Relaxed structures: Fd-3m PrMg2(111) on P-3m1 CaMg2Bi2(0001)

4 cells of PrMg2(111) on 7 of CaMg2Bi2(0001), with [01-1] along [5-4-10]; the film is strained by +1.9% and +1.9% in the plane and −1.7% along its normal. The learned potential PET-MAD placed the film on the substrate, for up to three pairs of terminations. DFT then relaxed up to 6 Å on each side of the interface, with the rest of the substrate held and the rest of the film rigid, and the same atoms of each slab alone.

The interface (42 Bi, 21 Ca, 90 Mg and 24 Pr atoms), relaxed in r2SCAN+rVV10:
177
Lattice="-2.367 12.2996 0 -9.4682 -8.1997 0 0 0 50.4" pbc="T T F"
Mg -9.469 -2.73 7.55
Mg -4.735 -2.73 7.55
Mg -7.102 1.37 7.55
Mg -2.368 1.37 7.55
Mg -9.469 5.47 7.55
Mg -4.735 5.47 7.55
Mg -2.368 9.57 7.55
Bi -9.467 -5.464 8.17
Bi -7.1 -1.364 8.17
Bi -2.366 -1.364 8.17
Bi -9.467 2.736 8.17
Bi -4.733 2.736 8.17
Bi -7.1 6.836 8.17
Bi -2.366 6.836 8.17
Ca -7.096 -4.098 10.138
Ca -9.463 0.002 10.138
Ca -4.729 0.002 10.138
Ca -11.83 4.101 10.138
Ca -7.096 4.101 10.138
Ca -2.362 4.101 10.138
Ca -4.729 8.201 10.138
Bi -9.468 -2.733 11.998
Bi -4.734 -2.733 11.998
Bi -7.101 1.367 11.998
Bi -2.367 1.367 11.998
Bi -9.468 5.467 11.998
Bi -4.734 5.466 11.998
Bi -2.367 9.566 11.998
Mg -9.468 -5.466 12.991
Mg -7.101 -1.367 12.991
Mg -2.367 -1.367 12.991
Mg -9.468 2.733 12.991
Mg -4.734 2.733 12.991
Mg -7.101 6.833 12.991
Mg -2.367 6.833 12.991
Mg -9.468 -2.733 14.96
Mg -4.734 -2.733 14.96
Mg -7.101 1.367 14.96
Mg -2.367 1.367 14.96
Mg -9.468 5.467 14.96
Mg -4.734 5.466 14.96
Mg -2.367 9.566 14.96
Bi -9.468 -5.466 15.953
Bi -7.101 -1.367 15.953
Bi -2.367 -1.367 15.953
Bi -9.468 2.733 15.953
Bi -4.734 2.733 15.953
Bi -7.101 6.833 15.953
Bi -2.367 6.833 15.953
Ca -7.101 -4.1 17.801
Ca -9.468 0 17.801
Ca -4.734 0 17.801
Ca 0 0 17.801
Ca -7.101 4.1 17.801
Ca -2.367 4.1 17.801
Ca -4.734 8.2 17.801
Bi -9.468 -2.733 19.649
Bi -4.734 -2.733 19.649
Bi -7.101 1.367 19.649
Bi -2.367 1.367 19.649
Bi -9.468 5.467 19.649
Bi -4.734 5.466 19.649
Bi -2.367 9.566 19.649
Mg -9.468 -5.466 20.642
Mg -7.101 -1.367 20.642
Mg -2.367 -1.367 20.642
Mg -9.468 2.733 20.642
Mg -4.734 2.733 20.642
Mg -7.101 6.833 20.642
Mg -2.367 6.833 20.642
Mg -9.468 -2.733 22.611
Mg -4.734 -2.733 22.611
Mg -7.101 1.367 22.611
Mg -2.367 1.367 22.611
Mg -9.468 5.467 22.611
Mg -4.734 5.466 22.611
Mg -2.367 9.566 22.611
Bi -9.467 -5.466 23.641
Bi -7.096 -1.391 23.611
Bi -2.368 -1.373 23.608
Bi -9.492 2.742 23.609
Bi -4.714 2.748 23.612
Bi -7.095 6.836 23.609
Bi -2.373 6.837 23.607
Ca -9.491 -0.02 25.384
Ca -4.705 -0.014 25.399
Ca -7.107 4.129 25.385
Ca -7.06 -4.156 25.501
Ca -0.071 -0.001 25.495
Ca -2.332 4.163 25.492
Ca -4.734 8.202 25.47
Bi -7.11 1.368 26.993
Bi -9.317 -2.682 27.444
Bi -2.48 1.484 27.445
Bi -9.499 5.315 27.439
Bi -4.685 -3.162 27.519
Bi -4.363 5.731 27.517
Bi -2.79 9.76 27.53
Mg -9.461 -5.459 28.013
Mg -9.518 2.464 28.145
Mg -4.951 2.905 28.148
Mg -6.846 -1.265 28.153
Mg -3.073 -1.093 28.617
Mg -6.965 6.125 28.557
Mg -1.791 7.326 28.589
Pr -6.842 -4.287 29.808
Pr -0.274 -0.094 29.791
Pr -2.323 4.412 29.786
Pr -7.109 1.37 30.311
Pr -4.737 8.203 30.377
Mg -5.185 -1.44 30.608
Mg -10.524 1.127 30.603
Mg -5.617 4.469 30.588
Mg -9.468 -5.458 31.02
Pr -8.731 -1.809 30.985
Pr -3.528 1.578 30.985
Pr -9.028 4.383 30.965
Mg -2.929 -1.203 32.809
Mg -6.958 6.278 32.832
Mg -1.958 7.254 32.834
Mg -5.35 -3.12 32.98
Mg -4.088 5.138 32.969
Mg -2.406 10.306 32.985
Mg -5.914 -0.051 33.142
Mg -8.948 1.058 33.142
Mg -6.473 3.124 33.136
Mg -7.655 -5.11 33.156
Mg -0.635 0.989 33.158
Mg -1.215 4.141 33.157
Pr -8.26 -2.037 34.831
Pr -3.596 2.083 34.844
Pr -9.491 4.074 34.835
Pr -4.742 8.202 34.858
Mg -5.931 -4.79 35.506
Mg -1.197 -0.69 35.506
Mg -7.115 1.36 35.506
Mg -2.381 5.46 35.506
Pr -9.482 -5.473 36.158
Pr -4.748 -1.373 36.158
Pr -10.665 0.676 36.158
Pr -5.931 4.776 36.158
Mg -7.114 -3.427 37.972
Mg -10.073 -2.398 37.97
Mg -7.707 -0.351 37.972
Mg -2.38 0.673 37.972
Mg -5.339 1.702 37.97
Mg -8.298 2.723 37.972
Mg -2.973 3.749 37.972
Mg -11.257 3.752 37.97
Mg -8.89 5.799 37.972
Mg -3.564 6.823 37.972
Mg -6.523 7.852 37.97
Mg -4.156 9.898 37.972
Pr -9.486 -5.476 39.883
Pr -4.751 -1.377 39.883
Pr -10.669 0.673 39.883
Pr -5.935 4.773 39.883
Mg -8.296 -2.063 40.427
Mg -3.562 2.037 40.427
Mg -9.48 4.087 40.427
Mg -4.746 8.187 40.427
Pr -5.934 -4.804 41.094
Pr -1.2 -0.705 41.094
Pr -7.118 1.345 41.094
Pr -2.384 5.445 41.094
Mg -8.297 -6.857 42.849
Mg -8.891 -3.773 42.849
Mg -3.563 -2.757 42.849
Mg -9.48 -0.707 42.849
Mg -4.157 0.327 42.849
Mg -10.075 2.377 42.849
Mg -4.746 3.393 42.849
Mg -5.341 6.476 42.849
Mg -6.531 -1.733 42.85
Mg -1.796 2.367 42.85
Mg -7.714 4.417 42.85
Mg -2.98 8.517 42.85

The strained slab of Fd-3m PrMg2(111) alone (48 Mg and 24 Pr atoms), relaxed in r2SCAN+rVV10:
72
Lattice="-2.367 12.2996 0 -9.4682 -8.1997 0 0 0 25.92" pbc="T T F"
Pr -5.96 -4.815 6.617
Pr -1.222 -0.715 6.618
Pr -7.134 1.338 6.617
Pr -2.401 5.438 6.617
Mg -9.493 -5.454 6.917
Mg -4.758 -1.355 6.915
Mg -10.676 0.698 6.915
Mg -5.94 4.798 6.916
Pr -8.29 -1.985 7.684
Pr -3.556 2.116 7.686
Pr -9.472 4.172 7.684
Pr -4.735 8.27 7.681
Mg -7.726 -5.1 9.498
Mg -5.343 -3.048 9.494
Mg -2.992 -1.002 9.497
Mg -5.926 0.015 9.496
Mg -8.908 1.05 9.495
Mg -0.61 1.052 9.495
Mg -6.526 3.103 9.494
Mg -1.192 4.116 9.497
Mg -4.175 5.151 9.496
Mg -7.108 6.166 9.496
Mg -1.792 7.203 9.495
Mg -2.375 10.265 9.496
Pr -8.311 -2.053 11.364
Pr -3.578 2.047 11.362
Pr -9.495 4.098 11.363
Pr -4.76 8.198 11.367
Mg -5.936 -4.764 11.985
Mg -1.202 -0.664 11.985
Mg -7.119 1.386 11.985
Mg -2.385 5.486 11.985
Pr -9.486 -5.448 12.637
Pr -4.752 -1.348 12.637
Pr -10.669 0.702 12.637
Pr -5.935 4.802 12.637
Mg -10.078 -2.372 14.449
Mg -5.344 1.728 14.449
Mg -11.261 3.778 14.449
Mg -6.527 7.878 14.449
Mg -7.119 -3.401 14.45
Mg -7.711 -0.326 14.451
Mg -2.385 0.699 14.45
Mg -8.302 2.749 14.45
Mg -2.977 3.774 14.451
Mg -8.895 5.824 14.451
Mg -3.568 6.849 14.45
Mg -4.16 9.924 14.451
Pr -9.49 -5.451 16.362
Pr -4.756 -1.351 16.362
Pr -10.673 0.699 16.362
Pr -5.939 4.799 16.362
Mg -8.301 -2.037 16.905
Mg -3.566 2.063 16.905
Mg -9.484 4.113 16.905
Mg -4.75 8.213 16.905
Pr -5.939 -4.779 17.573
Pr -1.205 -0.679 17.573
Pr -7.122 1.371 17.573
Pr -2.388 5.471 17.573
Mg -8.301 -6.831 19.327
Mg -8.896 -3.748 19.328
Mg -3.567 -2.731 19.327
Mg -6.535 -1.707 19.329
Mg -9.485 -0.681 19.327
Mg -4.162 0.352 19.328
Mg -10.079 2.402 19.328
Mg -1.801 2.393 19.329
Mg -4.751 3.419 19.327
Mg -7.718 4.443 19.329
Mg -5.345 6.502 19.328
Mg -2.984 8.542 19.329

The interface (42 Bi, 21 Ca, 90 Mg and 24 Pr atoms), relaxed in r2SCAN+rVV10:
177
Lattice="-2.367 12.2996 0 -9.4682 -8.1997 0 0 0 50.4" pbc="T T F"
Mg -9.469 -2.73 7.461
Mg -4.735 -2.73 7.461
Mg -7.102 1.37 7.461
Mg -2.368 1.37 7.461
Mg -9.469 5.47 7.461
Mg -4.735 5.47 7.461
Mg -2.368 9.57 7.461
Bi -9.467 -5.464 8.08
Bi -7.1 -1.364 8.08
Bi -2.366 -1.364 8.08
Bi -9.467 2.736 8.08
Bi -4.733 2.736 8.08
Bi -7.1 6.836 8.08
Bi -2.366 6.836 8.08
Ca -7.096 -4.098 10.049
Ca -9.463 0.002 10.049
Ca -4.729 0.002 10.049
Ca -11.83 4.101 10.049
Ca -7.096 4.101 10.049
Ca -2.362 4.101 10.049
Ca -4.729 8.201 10.049
Bi -9.468 -2.733 11.908
Bi -4.734 -2.733 11.908
Bi -7.101 1.367 11.908
Bi -2.367 1.367 11.908
Bi -9.468 5.467 11.908
Bi -4.734 5.466 11.908
Bi -2.367 9.566 11.908
Mg -9.468 -5.466 12.902
Mg -7.101 -1.367 12.902
Mg -2.367 -1.367 12.902
Mg -9.468 2.733 12.902
Mg -4.734 2.733 12.902
Mg -7.101 6.833 12.902
Mg -2.367 6.833 12.902
Mg -9.468 -2.733 14.871
Mg -4.734 -2.733 14.871
Mg -7.101 1.367 14.871
Mg -2.367 1.367 14.871
Mg -9.468 5.467 14.871
Mg -4.734 5.466 14.871
Mg -2.367 9.566 14.871
Bi -9.468 -5.466 15.864
Bi -7.101 -1.367 15.864
Bi -2.367 -1.367 15.864
Bi -9.468 2.733 15.864
Bi -4.734 2.733 15.864
Bi -7.101 6.833 15.864
Bi -2.367 6.833 15.864
Ca -7.101 -4.1 17.712
Ca -9.468 0 17.712
Ca -4.734 0 17.712
Ca 0 0 17.712
Ca -7.101 4.1 17.712
Ca -2.367 4.1 17.712
Ca -4.734 8.2 17.712
Bi -9.468 -2.733 19.559
Bi -4.734 -2.733 19.559
Bi -7.101 1.367 19.559
Bi -2.367 1.367 19.559
Bi -9.468 5.467 19.559
Bi -4.734 5.466 19.559
Bi -2.367 9.566 19.559
Mg -9.468 -5.466 20.552
Mg -7.101 -1.367 20.552
Mg -2.367 -1.367 20.552
Mg -9.468 2.733 20.552
Mg -4.734 2.733 20.552
Mg -7.101 6.833 20.552
Mg -2.367 6.833 20.552
Mg -9.468 -2.733 22.521
Mg -4.734 -2.733 22.521
Mg -7.101 1.367 22.521
Mg -2.367 1.367 22.521
Mg -9.468 5.467 22.521
Mg -4.734 5.466 22.521
Mg -2.367 9.566 22.521
Bi -9.465 -5.487 23.506
Bi -7.102 -1.383 23.502
Bi -9.461 2.768 23.528
Bi -4.757 2.754 23.49
Bi -7.107 6.803 23.515
Bi -2.374 6.821 23.533
Bi -2.347 -1.372 23.573
Ca -7.102 -4.239 25.345
Ca -9.427 0.11 25.294
Ca -4.775 0.075 25.267
Ca -2.411 3.956 25.313
Ca -4.784 8.083 25.294
Ca -7.087 4.133 25.475
Ca -11.713 4.186 25.495
Bi -9.49 -2.725 26.813
Bi -4.869 -2.859 27.171
Bi -6.988 1.484 27.198
Mg -2.45 -1.418 27.329
Bi -2.352 1.382 27.274
Bi -2.432 9.474 27.344
Bi -4.598 4.918 27.645
Bi -9.352 5.46 27.566
Mg -2.39 6.678 27.605
Mg -7.294 -1.278 27.806
Mg -6.664 6.725 28.383
Mg -9.544 2.396 28.505
Mg -9.158 -4.69 28.849
Mg -4.579 0.04 28.923
Mg -9.637 -1.356 30.051
Mg -5.058 2.936 30.112
Mg -8.547 -7.39 30.222
Mg -3.904 -3.028 30.171
Mg -7.349 0.869 30.182
Mg -2.046 1.846 30.203
Mg -7.894 4.131 30.225
Mg -2.582 4.951 30.181
Mg -3.201 8.136 30.159
Mg -1.454 -1.124 30.29
Mg -6.406 -5.146 30.375
Mg -6.735 -2.182 30.549
Pr -5.621 6.125 31.836
Pr -10.214 1.947 32.041
Pr -9.216 -4.332 32.159
Pr -4.418 -0.079 32.201
Mg -3.272 3.29 32.612
Mg -4.401 9.418 32.635
Mg -8.038 -0.769 32.692
Mg -9.156 5.335 32.703
Pr -2.051 6.709 33.069
Pr -0.822 0.492 33.216
Pr -6.795 2.665 33.203
Pr -5.577 -3.576 33.372
Mg -7.963 -5.599 35.138
Mg -8.556 -2.523 35.139
Mg -3.229 -1.499 35.138
Mg -6.188 -0.47 35.137
Mg -9.147 0.551 35.138
Mg -3.821 1.577 35.139
Mg -9.739 3.627 35.139
Mg -1.454 3.63 35.137
Mg -4.413 4.651 35.138
Mg -7.372 5.68 35.137
Mg -5.005 7.727 35.139
Mg -2.638 9.78 35.137
Pr -5.591 -3.542 36.951
Pr -0.857 0.558 36.951
Pr -6.774 2.608 36.951
Pr -2.04 6.708 36.951
Mg -9.147 -4.228 37.603
Mg -4.413 -0.128 37.603
Mg -10.331 1.922 37.603
Mg -5.597 6.021 37.603
Pr -7.963 -0.812 38.256
Pr -3.229 3.288 38.256
Pr -9.147 5.338 38.256
Pr -4.413 9.438 38.256
Mg -9.74 -5.944 40.092
Mg -7.367 -3.889 40.085
Mg -10.331 -2.861 40.09
Mg -5.006 -1.844 40.092
Mg -10.923 0.206 40.092
Mg -2.633 0.211 40.085
Mg -5.596 1.239 40.09
Mg -8.55 2.261 40.085
Mg -11.514 3.289 40.09
Mg -6.189 4.306 40.092
Mg -3.816 6.36 40.085
Mg -6.78 7.389 40.09
Pr -7.961 -0.806 41.867
Pr -3.227 3.293 41.867
Pr -9.145 5.343 41.867
Pr -4.411 9.443 41.867
Mg -5.597 -3.554 42.678
Mg -0.863 0.546 42.678
Mg -6.78 2.596 42.678
Mg -2.046 6.696 42.678
Pr -9.145 -4.241 42.996
Pr -4.411 -0.141 42.996
Pr -10.329 1.909 42.996
Pr -5.595 6.009 42.996

The strained slab of Fd-3m PrMg2(111) alone (48 Mg and 24 Pr atoms), relaxed in r2SCAN+rVV10:
72
Lattice="-2.367 12.2996 0 -9.4682 -8.1997 0 0 0 25.92" pbc="T T F"
Mg -8.561 -7.312 6.575
Mg -6.206 -5.282 6.577
Mg -3.827 -3.211 6.575
Mg -6.793 -2.186 6.574
Mg -9.744 -1.162 6.574
Mg -1.472 -1.183 6.576
Mg -7.389 0.867 6.575
Mg -2.059 1.913 6.575
Mg -5.01 2.938 6.575
Mg -7.977 3.963 6.575
Mg -2.655 4.967 6.577
Mg -3.242 8.064 6.575
Pr -9.157 -4.234 8.421
Pr -4.424 -0.134 8.421
Pr -10.34 1.916 8.421
Pr -5.607 6.016 8.421
Mg -7.975 -0.837 9.006
Mg -3.242 3.264 9.006
Mg -9.159 5.314 9.007
Mg -4.425 9.414 9.006
Pr -5.617 -3.596 9.481
Pr -0.883 0.504 9.48
Pr -6.8 2.553 9.48
Pr -2.066 6.653 9.48
Mg -7.972 -5.62 11.473
Mg -8.564 -2.545 11.474
Mg -3.238 -1.52 11.473
Mg -6.197 -0.491 11.472
Mg -9.155 0.529 11.473
Mg -3.83 1.555 11.474
Mg -9.748 3.605 11.474
Mg -1.463 3.608 11.472
Mg -4.421 4.629 11.473
Mg -7.38 5.658 11.472
Mg -5.013 7.705 11.474
Mg -2.646 9.758 11.472
Pr -5.599 -3.564 13.286
Pr -0.865 0.536 13.286
Pr -6.783 2.586 13.286
Pr -2.049 6.686 13.286
Mg -9.156 -4.25 13.938
Mg -4.422 -0.15 13.938
Mg -10.339 1.9 13.938
Mg -5.605 6 13.938
Pr -7.972 -0.834 14.591
Pr -3.238 3.266 14.591
Pr -9.155 5.316 14.591
Pr -4.421 9.416 14.591
Mg -9.748 -5.966 16.427
Mg -7.375 -3.911 16.42
Mg -10.339 -2.883 16.425
Mg -5.014 -1.866 16.427
Mg -10.932 0.184 16.427
Mg -2.641 0.189 16.42
Mg -5.605 1.217 16.425
Mg -8.559 2.239 16.42
Mg -11.522 3.267 16.425
Mg -6.198 4.284 16.427
Mg -3.825 6.339 16.42
Mg -6.788 7.367 16.425
Pr -7.97 -0.828 18.202
Pr -3.236 3.272 18.202
Pr -9.153 5.322 18.202
Pr -4.419 9.421 18.202
Mg -5.605 -3.576 19.013
Mg -0.871 0.524 19.013
Mg -6.789 2.574 19.013
Mg -2.055 6.674 19.013
Pr -9.154 -4.263 19.331
Pr -4.42 -0.163 19.331
Pr -10.337 1.887 19.331
Pr -5.603 5.987 19.331
